Relaxed structures: Pm-3m ScAl3(110) on Ia-3 In2O3(110)

6 cells of ScAl3(110) on 2 of In2O3(110), with [1-12] along [001]; the film is strained by +1.6% and +1.6% in the plane and −0.5% along its normal. The learned potential PET-MAD placed the film on the substrate, for up to three pairs of terminations. DFT then relaxed up to 6 Å on each side of the interface, with the rest of the substrate held and the rest of the film rigid, and the same atoms of each slab alone.

The interface (72 Al, 96 In, 144 O and 24 Sc atoms), relaxed in r2SCAN+rVV10:
336
Lattice="5.8603 8.2877 0 -11.7205 8.2877 0 0 0 46.08" pbc="T T F"
O -0.819 2.082 7.016
O -3.553 4.043 6.957
O -3.749 10.369 7.016
O -6.483 12.331 6.957
O -6.125 6.654 7.186
O 2.666 6.654 7.186
O -8.45 10.033 7.187
O 0.341 10.033 7.187
In 1.256 2.319 7.255
In -1.674 10.606 7.255
In -1.455 4.167 7.377
In -7.332 8.286 7.37
In 1.458 8.286 7.37
In -4.385 12.454 7.377
O 0.714 4.318 7.469
In -4.141 6.015 7.546
O -2.014 6.248 7.489
O -2.216 12.606 7.469
In -7.071 14.303 7.546
O -4.945 14.536 7.489
In -7.147 11.259 8.698
In 1.644 11.259 8.698
O -8.372 7.234 8.884
O 0.418 7.234 8.884
O -6.305 9.247 8.942
O 2.485 9.247 8.942
In -1.257 1.316 9.033
In -7.124 5.467 8.959
In 1.667 5.467 8.959
O -10.742 9.484 8.979
O -1.951 9.484 8.979
In -4.188 9.604 9.033
O -5.062 4.884 9.188
O -3.89 7.501 9.182
O 4.901 7.501 9.182
O -7.992 13.172 9.188
O -2.092 3.355 9.264
In -1.678 7.342 9.279
O -5.022 11.643 9.264
In -4.608 15.63 9.279
O 0.862 4.142 10.479
O -8.1 10.582 10.539
O 0.691 10.582 10.539
O -2.068 12.43 10.479
In -7.53 8.429 10.615
In 1.261 8.429 10.615
O -2.258 5.861 10.782
In -4.413 6.213 10.842
In 4.378 6.213 10.842
O -5.188 14.149 10.782
O -6.556 6.554 10.878
O 2.234 6.554 10.878
In -10.249 10.348 10.876
In -1.459 10.348 10.876
O -0.678 1.843 11.11
In -1.255 3.996 11.092
O -3.608 10.131 11.11
In -4.185 12.284 11.092
O -9.623 8.263 11.163
O -0.832 8.263 11.163
In -7.129 5.041 12.383
In 1.662 5.041 12.383
O -4.903 4.938 12.524
O -3.783 7.531 12.461
O 5.007 7.531 12.461
O -6.713 9.043 12.464
O 2.077 9.043 12.464
O -7.833 13.225 12.524
In -1.662 6.974 12.624
In -7.522 11.118 12.624
In 1.269 11.118 12.624
In -4.592 15.261 12.624
O -2.501 3.239 12.724
O -5.431 11.527 12.724
O 1.973 2.9 12.784
O -0.429 5.159 12.788
O -0.957 11.188 12.784
O -3.36 13.447 12.788
In -1.662 1.175 12.865
In -4.592 9.463 12.865
O -9.481 8.175 14.095
O -0.69 8.175 14.095
O -6.818 6.181 14.159
O 1.973 6.181 14.159
In -4.592 6.355 14.178
In 4.199 6.355 14.178
O -0.429 2.224 14.355
In -1.465 4.144 14.418
In -7.325 8.288 14.418
In 1.465 8.288 14.418
O -3.359 10.512 14.355
In -4.395 12.431 14.418
O -2.501 6.064 14.482
O -5.431 14.351 14.482
O -5.17 8.401 14.742
O 3.62 8.401 14.742
In -10.059 10.221 14.659
In -1.269 10.221 14.659
O -7.833 10.394 14.678
O 0.957 10.394 14.678
O -2.501 3.129 16.049
In -10.059 7.113 15.972
In -1.269 7.113 15.972
O -5.431 11.416 16.049
O -0.429 5.049 16.113
O -4.903 5.387 16.053
O -3.36 13.336 16.113
O -7.833 13.675 16.053
In -1.269 1.314 16.213
In -7.129 5.458 16.213
In 1.662 5.458 16.213
In -4.199 9.601 16.213
O 1.973 3.35 16.313
O -0.957 11.638 16.313
O -7.937 7.533 16.373
O 0.853 7.533 16.373
O -10.867 9.045 16.376
O -2.077 9.045 16.376
In -4.592 3.247 16.453
In -7.522 11.534 16.453
O -2.24 6.439 17.748
O -5.007 8.286 17.684
O 3.783 8.286 17.684
O -5.17 14.727 17.748
In -1.662 4.283 17.767
In -4.592 12.57 17.767
O -8.1 10.023 17.943
O 0.69 10.023 17.943
In 1.465 2.072 18.007
In -4.395 6.216 18.007
In 4.395 6.216 18.007
In -1.465 10.36 18.007
O -0.69 2.408 18.071
O -3.62 10.696 18.071
In -7.129 8.149 18.248
In 1.662 8.149 18.248
O -3.783 4.146 18.33
O -6.551 5.992 18.267
O 2.24 5.992 18.267
O -6.714 12.434 18.33
In -1.269 0.897 19.561
O 2.077 3.387 19.638
O -0.853 4.899 19.642
In -4.199 9.185 19.561
O -0.853 11.675 19.638
O -3.783 13.186 19.642
O -10.763 9.082 19.702
O -1.973 9.082 19.702
In -1.662 6.974 19.802
In -7.522 11.118 19.802
In 1.269 11.118 19.802
In -4.592 15.261 19.802
O -8.361 7.383 19.901
O 0.429 7.383 19.901
In -7.522 5.319 20.042
In 1.269 5.319 20.042
O -3.887 7.044 19.961
O 4.903 7.044 19.961
O -6.29 9.303 19.965
O 2.501 9.303 19.965
O -0.957 2.037 21.336
O -3.62 4.031 21.273
O -3.887 10.325 21.336
O -6.551 12.319 21.273
In 1.269 2.211 21.355
In -1.662 10.498 21.355
O -6.29 6.368 21.532
O 2.501 6.368 21.532
In -1.465 4.144 21.596
In -7.325 8.288 21.596
In 1.465 8.288 21.596
In -4.395 12.431 21.596
O -8.361 10.208 21.66
O 0.429 10.208 21.66
In -4.199 6.077 21.836
In -7.129 14.364 21.836
O 0.69 4.257 21.919
O -1.973 6.25 21.855
O -2.24 12.545 21.919
O -4.903 14.538 21.855
In -4.152 2.947 23.062
In -7.16 11.29 23.15
O -8.342 7.242 23.227
O -6.28 9.248 23.24
O -10.784 9.596 23.239
O 0.429 7.332 23.349
O 2.533 9.185 23.291
O -2.001 9.489 23.278
In -1.257 1.311 23.396
In -7.126 5.443 23.437
In 1.626 5.48 23.423
In -4.221 9.617 23.395
O -2.022 3.388 23.538
O -5.019 4.867 23.499
O -3.864 7.497 23.494
O 4.934 7.482 23.542
In -1.651 7.366 23.617
In -10.442 7.453 23.572
O -5.014 11.713 23.594
O -7.977 13.212 23.561
O 0.613 10.509 24.723
In -7.508 8.478 24.811
O -8.12 10.59 24.94
In 1.331 8.507 24.993
O -2.099 12.445 24.974
In 1.448 2.214 25.139
O 0.758 4.325 25.064
In -4.336 6.142 25.078
In -1.486 10.364 25.114
O -6.385 6.663 25.239
O -5.072 14.325 25.192
In -7.272 14.451 25.195
O -2.137 6.06 25.251
O 2.362 6.692 25.307
O -9.605 8.42 25.381
In -4.175 12.38 25.406
In -1.394 3.93 25.522
O -0.653 1.729 25.551
O -3.69 10.215 25.558
O -0.729 8.461 25.945
In -4.231 3.463 26.343
O -7.558 12.844 26.613
O -6.848 8.866 26.786
In 1.823 5.213 26.909
In -10.064 7.125 26.898
O -4.183 7.359 26.919
O 1.858 2.877 27.192
O 1.592 9.68 27.184
In -7.773 10.758 27.171
In -1.097 12.437 27.198
In -2.12 6.859 27.289
O -8.044 6.061 27.36
Sc -6.29 7.07 27.355
In -4.232 9.48 27.476
O -4.569 13.025 27.468
In -0.845 0.865 27.556
O 4.657 6.913 27.556
O -0.155 4.596 27.943
Sc -0.157 8.934 27.856
O -2.087 9.477 28.15
Sc -6.381 13.244 28.196
O -3.31 3.754 28.356
O -5.728 5.516 28.809
Al 3.263 7.123 28.775
Sc 0.774 3.06 28.908
Sc 2.546 10.141 28.974
Sc -3.271 13.78 29.012
Al -0.342 5.9 29.159
Al -10.083 8.426 29.257
Al -6.111 10.167 29.336
Al -2.111 10.892 29.276
Al -4.177 4.839 29.393
Al 1.127 7.919 30.445
Al 2.281 5.09 30.46
Al -6.536 5.3 30.506
Al -7.568 7.939 30.468
Al -0.804 1.078 30.557
Al -2.721 6.611 30.642
Al -8.561 10.694 30.559
Al 0.235 10.665 30.62
Al -5.597 14.743 30.638
Al -1.697 3.776 30.722
Al -3.785 9.201 30.738
Al -4.73 11.986 30.667
Sc 3.613 7.241 31.938
Al -1.258 8.613 31.904
Al -7.135 12.73 31.941
Al 0.724 3.084 31.979
Sc -0.234 5.834 32.015
Al -5.19 7.201 31.981
Al 2.637 9.99 31.982
Sc -2.232 11.377 32.032
Al -3.19 14.117 31.985
Sc -4.185 4.444 32.143
Sc -10.068 8.63 32.054
Sc -6.176 9.971 32.136
Al -0.785 1.03 33.437
Al 2.2 5.136 33.406
Al -2.717 6.566 33.437
Al -7.608 7.877 33.423
Al 1.187 7.917 33.4
Al 0.204 10.645 33.442
Al -5.66 14.798 33.419
Al -1.712 3.747 33.474
Al -6.625 5.153 33.474
Al -3.695 9.288 33.493
Al -8.601 10.699 33.458
Al -4.689 12.079 33.451
Sc 0.698 3.074 34.924
Al -4.185 4.458 34.907
Al -0.278 5.839 34.907
Sc -5.162 7.218 34.924
Al 3.629 7.221 34.907
Al -10.045 8.602 34.907
Sc -1.255 8.599 34.924
Al -6.138 9.983 34.907
Sc 2.652 9.98 34.924
Al -2.231 11.364 34.907
Sc -7.116 12.743 34.924
Sc -3.209 14.124 34.924
Al -0.769 1.011 36.359
Al -1.74 3.757 36.361
Al 2.166 5.138 36.361
Al -6.63 5.155 36.359
Al -2.723 6.536 36.359
Al -7.601 7.901 36.361
Al 1.184 7.917 36.359
Al -3.694 9.282 36.361
Al -8.583 10.68 36.359
Al 0.213 10.664 36.361
Al -4.676 12.061 36.359
Al -5.647 14.807 36.361
Sc -4.185 4.455 37.753
Sc -0.278 5.836 37.753
Sc 3.629 7.218 37.753
Sc -10.045 8.599 37.753
Sc -6.138 9.98 37.753
Sc -2.231 11.362 37.753
Al 0.7 3.075 37.982
Al -5.16 7.219 37.982
Al -1.253 8.601 37.982
Al 2.654 9.982 37.982
Al -7.113 12.744 37.982
Al -3.207 14.126 37.982
Al -0.788 1.069 39.142
Al -1.717 3.701 39.139
Al 2.19 5.082 39.139
Al -6.648 5.213 39.142
Al -2.741 6.594 39.142
Al -7.577 7.845 39.139
Al 1.166 7.976 39.142
Al -3.671 9.226 39.139
Al 0.236 10.607 39.139
Al -8.601 10.738 39.142
Al -4.694 12.119 39.142
Al -5.624 14.751 39.139

The strained slab of Pm-3m ScAl3(110) alone (72 Al and 24 Sc atoms), relaxed in r2SCAN+rVV10:
96
Lattice="5.8603 8.2877 0 -11.7205 8.2877 0 0 0 23.04" pbc="T T F"
Sc 0.698 3.092 6.53
Al -4.185 4.473 6.523
Al -0.278 5.854 6.523
Sc -5.162 7.236 6.53
Al 3.628 7.236 6.524
Al -10.046 8.617 6.524
Sc -1.255 8.617 6.53
Al -6.139 9.998 6.523
Sc 2.652 9.998 6.53
Al -2.232 11.38 6.524
Sc -7.115 12.761 6.53
Sc -3.209 14.142 6.53
Al -0.763 1.013 7.902
Al -1.748 3.789 7.902
Al -6.623 5.157 7.902
Al 2.16 5.17 7.901
Al -2.716 6.538 7.902
Al -7.608 7.933 7.901
Al 1.191 7.919 7.902
Al -3.701 9.314 7.902
Al -8.576 10.682 7.902
Al 0.206 10.696 7.902
Al -4.669 12.063 7.903
Al -5.654 14.84 7.902
Al 0.699 3.091 9.402
Sc -4.184 4.472 9.444
Sc -0.278 5.853 9.444
Al -5.162 7.234 9.402
Sc 3.629 7.234 9.444
Sc -10.045 8.616 9.444
Al -1.255 8.616 9.402
Sc -6.138 9.997 9.444
Al 2.652 9.997 9.402
Sc -2.231 11.378 9.444
Al -7.115 12.759 9.402
Al -3.208 14.141 9.402
Al -0.772 1.033 10.811
Al -1.736 3.766 10.811
Al 2.171 5.147 10.811
Al -6.632 5.177 10.811
Al -2.725 6.558 10.811
Al -7.596 7.909 10.811
Al 1.181 7.939 10.811
Al -3.69 9.291 10.811
Al -8.586 10.702 10.811
Al 0.217 10.672 10.811
Al -4.679 12.083 10.811
Al -5.643 14.816 10.812
Sc 0.7 3.088 12.293
Al -4.183 4.472 12.276
Al -0.276 5.853 12.276
Sc -5.161 7.232 12.293
Al 3.631 7.234 12.276
Al -10.043 8.616 12.276
Sc -1.254 8.613 12.293
Al -6.136 9.997 12.276
Sc 2.653 9.994 12.293
Al -2.23 11.378 12.276
Sc -7.114 12.757 12.293
Sc -3.207 14.138 12.293
Al -0.768 1.025 13.728
Al -1.739 3.771 13.73
Al -6.628 5.169 13.728
Al 2.168 5.152 13.73
Al -2.721 6.55 13.728
Al -7.599 7.915 13.73
Al 1.186 7.931 13.728
Al -3.692 9.296 13.73
Al -8.582 10.694 13.728
Al 0.215 10.678 13.73
Al -4.675 12.075 13.728
Al -5.646 14.821 13.73
Sc -4.183 4.469 15.122
Sc -0.276 5.85 15.122
Sc 3.631 7.232 15.122
Sc -10.043 8.613 15.122
Sc -6.137 9.994 15.122
Sc -2.23 11.376 15.122
Al 0.702 3.089 15.351
Al -5.158 7.233 15.351
Al -1.251 8.614 15.351
Al 2.655 9.996 15.351
Al -7.112 12.758 15.351
Al -3.205 14.14 15.351
Al -0.786 1.083 16.51
Al -1.716 3.715 16.508
Al 2.191 5.096 16.508
Al -6.646 5.227 16.51
Al -2.739 6.608 16.51
Al -7.576 7.859 16.508
Al 1.167 7.989 16.51
Al -3.669 9.24 16.508
Al 0.238 10.621 16.508
Al -8.6 10.752 16.51
Al -4.693 12.133 16.51
Al -5.622 14.765 16.508

The interface (72 Al, 96 In, 144 O and 24 Sc atoms), relaxed in r2SCAN+rVV10:
336
Lattice="5.8603 8.2877 0 -11.7205 8.2877 0 0 0 46.08" pbc="T T F"
O -8.47 7.02 7.042
O 0.32 7.02 7.042
O 0.902 1.306 7.05
O -2.028 9.594 7.05
O -5.127 4.838 7.221
O -6.302 9.345 7.151
O 2.488 9.345 7.151
O -8.057 13.126 7.221
In -3.992 3.086 7.267
O -1.945 3.384 7.297
In -7.1 5.518 7.316
In 1.691 5.518 7.316
O -3.79 7.516 7.34
O 5 7.516 7.34
In -6.922 11.373 7.267
O -4.875 11.672 7.297
In -1.245 1.299 7.351
In -4.175 9.586 7.351
In -10.474 7.495 7.488
In -1.684 7.495 7.488
O 0.865 4.147 8.631
O -2.065 12.435 8.631
In -7.508 8.443 8.667
In 1.282 8.443 8.667
O -8.117 10.607 8.787
O 0.674 10.607 8.787
O -2.239 5.867 8.919
In -4.367 6.233 8.907
O -5.169 14.155 8.919
In -7.297 14.521 8.907
In 1.469 2.082 8.965
In -1.461 10.369 8.965
O -6.5 6.598 9.062
O 2.29 6.598 9.062
In -1.246 4.022 9.214
In -4.176 12.309 9.214
O -0.659 1.901 9.348
O -9.587 8.3 9.318
O -0.797 8.3 9.318
O -3.589 10.189 9.348
In -7.112 5.042 10.552
O -4.901 4.952 10.626
In 1.678 5.042 10.552
O -3.775 7.529 10.611
O 5.016 7.529 10.611
O -6.718 9.045 10.607
O 2.072 9.045 10.607
O -7.832 13.239 10.626
In -1.663 6.976 10.777
In -7.524 11.123 10.814
In 1.266 11.123 10.814
In -4.593 15.264 10.777
O 1.969 2.919 10.941
O -2.512 3.258 10.879
O -0.416 5.165 10.928
O -0.962 11.207 10.941
O -5.442 11.546 10.879
O -3.346 13.452 10.928
In -4.609 9.459 11.038
In 4.182 9.459 11.038
O -9.481 8.175 12.241
O -0.69 8.175 12.241
O -6.818 6.181 12.305
O 1.973 6.181 12.305
In -4.592 6.355 12.324
In 4.199 6.355 12.324
O -0.429 2.224 12.5
O -3.359 10.512 12.5
In -1.465 4.144 12.564
O -2.501 6.064 12.628
In -7.325 8.288 12.564
In 1.465 8.288 12.564
In -4.395 12.431 12.564
O -5.431 14.351 12.628
In -10.059 10.221 12.805
In -1.269 10.221 12.805
O -7.833 10.394 12.824
O 0.957 10.394 12.824
O -5.17 8.401 12.888
O 3.62 8.401 12.888
In -10.059 7.113 14.118
In -1.269 7.113 14.118
O -2.501 3.129 14.195
O -4.903 5.387 14.199
O -5.431 11.416 14.195
O -7.833 13.675 14.199
O -0.429 5.049 14.259
O -3.36 13.336 14.259
In -1.269 1.314 14.359
In -7.129 5.458 14.359
In 1.662 5.458 14.359
In -4.199 9.601 14.359
O 1.973 3.35 14.458
O -7.937 7.533 14.518
O 0.853 7.533 14.518
O -10.867 9.045 14.522
O -2.077 9.045 14.522
O -0.957 11.638 14.458
In -4.592 3.247 14.599
In -7.522 11.534 14.599
O -5.007 8.286 15.83
O 3.783 8.286 15.83
In -1.662 4.283 15.912
O -2.24 6.439 15.893
In -4.592 12.57 15.912
O -5.17 14.727 15.893
O -8.1 10.023 16.089
O 0.69 10.023 16.089
In 1.465 2.072 16.153
O -0.69 2.408 16.217
In -4.395 6.216 16.153
In 4.395 6.216 16.153
In -1.465 10.36 16.153
O -3.62 10.696 16.217
O -6.551 5.992 16.413
O 2.24 5.992 16.413
In -7.129 8.149 16.394
In 1.662 8.149 16.394
O -3.783 4.146 16.476
O -6.714 12.434 16.476
In -1.269 0.897 17.707
In -4.199 9.185 17.707
O 2.077 3.387 17.784
O -0.853 4.899 17.787
O -10.763 9.082 17.847
O -1.973 9.082 17.847
O -0.853 11.675 17.784
O -3.783 13.186 17.787
In -1.662 6.974 17.947
In -7.522 11.118 17.947
In 1.269 11.118 17.947
In -4.592 15.261 17.947
O -8.361 7.383 18.047
O 0.429 7.383 18.047
O -3.887 7.044 18.107
O 4.903 7.044 18.107
O -6.29 9.303 18.111
O 2.501 9.303 18.111
In -7.522 5.319 18.188
In 1.269 5.319 18.188
O -3.62 4.031 19.418
O -6.551 12.319 19.418
O -0.957 2.037 19.482
In 1.269 2.211 19.501
O -3.887 10.325 19.482
In -1.662 10.498 19.501
In -1.465 4.144 19.742
O -6.29 6.368 19.678
O 2.501 6.368 19.678
In -7.325 8.288 19.742
In 1.465 8.288 19.742
In -4.395 12.431 19.742
O -8.361 10.208 19.805
O 0.429 10.208 19.805
In -4.199 6.077 19.982
O -1.973 6.25 20.001
In -7.129 14.364 19.982
O -4.903 14.538 20.001
O 0.69 4.257 20.065
O -2.24 12.545 20.065
In -4.199 2.969 21.295
In -7.129 11.257 21.295
O -8.361 7.272 21.372
O 0.429 7.272 21.372
O -6.29 9.192 21.436
O 2.501 9.192 21.436
O -10.763 9.531 21.376
O -1.973 9.531 21.376
In -1.269 1.314 21.536
In -7.129 5.458 21.536
In 1.662 5.458 21.536
In -4.199 9.601 21.536
O -3.887 7.494 21.636
O 4.903 7.494 21.636
O -2.077 3.389 21.696
O -5.007 4.901 21.7
O -5.007 11.677 21.696
O -7.937 13.189 21.7
In -10.452 7.391 21.777
In -1.662 7.391 21.777
O 0.838 4.194 23.096
In -7.519 8.412 23.07
In 1.254 8.421 23.073
O -8.046 10.544 23.074
O 0.673 10.548 23.083
O -2.089 12.425 23.057
O -2.204 5.909 23.296
In -4.386 6.199 23.311
In 4.365 6.216 23.266
In -10.202 10.384 23.268
In -1.498 10.361 23.311
O -5.209 14.165 23.294
O -6.543 6.561 23.432
O 2.235 6.585 23.38
O -0.642 1.869 23.574
In -1.279 4.025 23.552
O -9.671 8.291 23.631
O -3.679 10.114 23.603
In -4.242 12.272 23.621
O -0.858 8.306 23.701
O -7.734 13.103 24.823
O -4.976 4.831 24.936
In -1.295 13.309 24.909
In 1.623 5.078 24.966
O 4.806 7.493 25.015
O -6.671 9.062 25.029
O -2.578 3.209 25.113
O -3.755 7.322 25.114
O 2.013 9.05 25.081
In -7.404 11.095 25.097
In -4.758 15.299 25.098
In -1.587 6.996 25.162
In 4.123 9.455 25.188
O -9.633 11.145 25.226
In 1.174 11.051 25.151
O -3.374 13.573 25.248
O -0.99 11.08 25.366
O -0.583 5.113 25.508
In -4.506 9.405 25.496
O -5.288 11.522 25.527
O -9.623 8.232 26.448
In 3.877 6.104 26.525
In -4.55 6.047 26.645
O -6.763 6.132 26.733
In -7.606 8.092 26.718
O -0.592 8.119 26.783
In -2.047 9.854 26.809
O -0.729 1.748 26.942
In -10.293 10.162 26.897
In -1.722 4.004 26.957
O -5.726 14.328 26.968
In 1.625 8.344 27.074
In -4.197 12.809 27.065
O -5.709 8.428 27.647
O 1.272 10.514 27.564
O -7.826 10.321 27.667
O -2.074 6.11 27.83
Sc -0.381 6.836 28.482
O 1.158 5.455 28.714
O -4.555 11.271 28.705
Al -3.348 2.802 28.775
Sc -6.154 9.982 28.762
Sc -6.152 6.557 28.889
Sc -6.07 14.623 28.928
Sc -0.469 2.054 29.021
Al 2.681 6.373 28.995
Al -3.268 6.311 29.146
Sc -0.183 10.441 29.083
Al -9.005 10.521 29.114
Al -3.153 14.54 29.16
Al -3.038 10.439 29.269
O 3.445 9.705 29.441
Al 1.094 4.393 30.225
Al -4.74 12.387 30.326
Al 4.079 8.29 30.427
Al -10.546 8.38 30.441
Al -7.563 12.571 30.445
Al -4.721 4.314 30.483
Al -1.711 12.561 30.457
Al -1.618 4.323 30.621
Al -7.659 8.332 30.576
Al 1.049 8.321 30.615
Al -4.608 8.365 30.636
Al -1.747 8.375 30.576
Sc 2.676 10.46 31.815
Al -0.254 2.156 31.939
Al -6.15 6.345 31.944
Al -0.252 6.32 31.915
Sc -9.073 10.484 31.919
Al -6.128 10.455 31.902
Al -6.133 14.581 31.936
Sc -3.192 6.299 32.001
Sc 2.673 6.344 31.988
Al -0.265 10.455 31.977
Sc -3.243 14.564 31.997
Sc -3.186 10.472 32.052
Al 1.149 4.267 33.324
Al 4.147 8.411 33.331
Al -7.581 12.524 33.333
Al -4.668 4.229 33.355
Al -1.735 4.238 33.393
Al -10.543 8.401 33.361
Al -7.595 8.397 33.376
Al -4.685 8.386 33.393
Al -1.69 8.383 33.387
Al 1.2 8.411 33.393
Al -4.706 12.529 33.368
Al -1.717 12.539 33.365
Sc -0.271 2.174 34.849
Sc -6.131 6.317 34.849
Al -3.199 6.319 34.832
Sc -0.271 6.317 34.849
Al 2.662 6.319 34.832
Al -9.059 10.463 34.832
Sc -6.131 10.461 34.849
Al -3.199 10.463 34.832
Sc -0.271 10.461 34.849
Al 2.662 10.463 34.832
Sc -6.131 14.605 34.849
Al -3.199 14.607 34.832
Al -4.674 4.246 36.286
Al -1.727 4.246 36.284
Al 1.186 4.246 36.286
Al -10.534 8.39 36.286
Al -7.587 8.39 36.284
Al -4.674 8.39 36.286
Al -1.727 8.39 36.284
Al 1.186 8.39 36.286
Al 4.134 8.39 36.284
Al -7.587 12.534 36.284
Al -4.674 12.534 36.286
Al -1.727 12.534 36.284
Sc -3.201 6.318 37.678
Sc 2.659 6.318 37.678
Sc -9.061 10.462 37.678
Sc -3.201 10.462 37.678
Sc 2.659 10.462 37.678
Sc -3.201 14.606 37.678
Al -0.27 2.176 37.907
Al -6.13 6.32 37.907
Al -0.27 6.32 37.907
Al -6.13 10.464 37.907
Al -0.27 10.464 37.907
Al -6.13 14.608 37.907
Al -4.735 4.25 39.064
Al -1.666 4.249 39.066
Al 1.126 4.25 39.064
Al -10.595 8.393 39.064
Al -7.526 8.393 39.066
Al -4.735 8.393 39.064
Al -1.666 8.393 39.066
Al 1.126 8.393 39.064
Al 4.195 8.393 39.066
Al -7.526 12.536 39.066
Al -4.735 12.537 39.064
Al -1.666 12.536 39.066
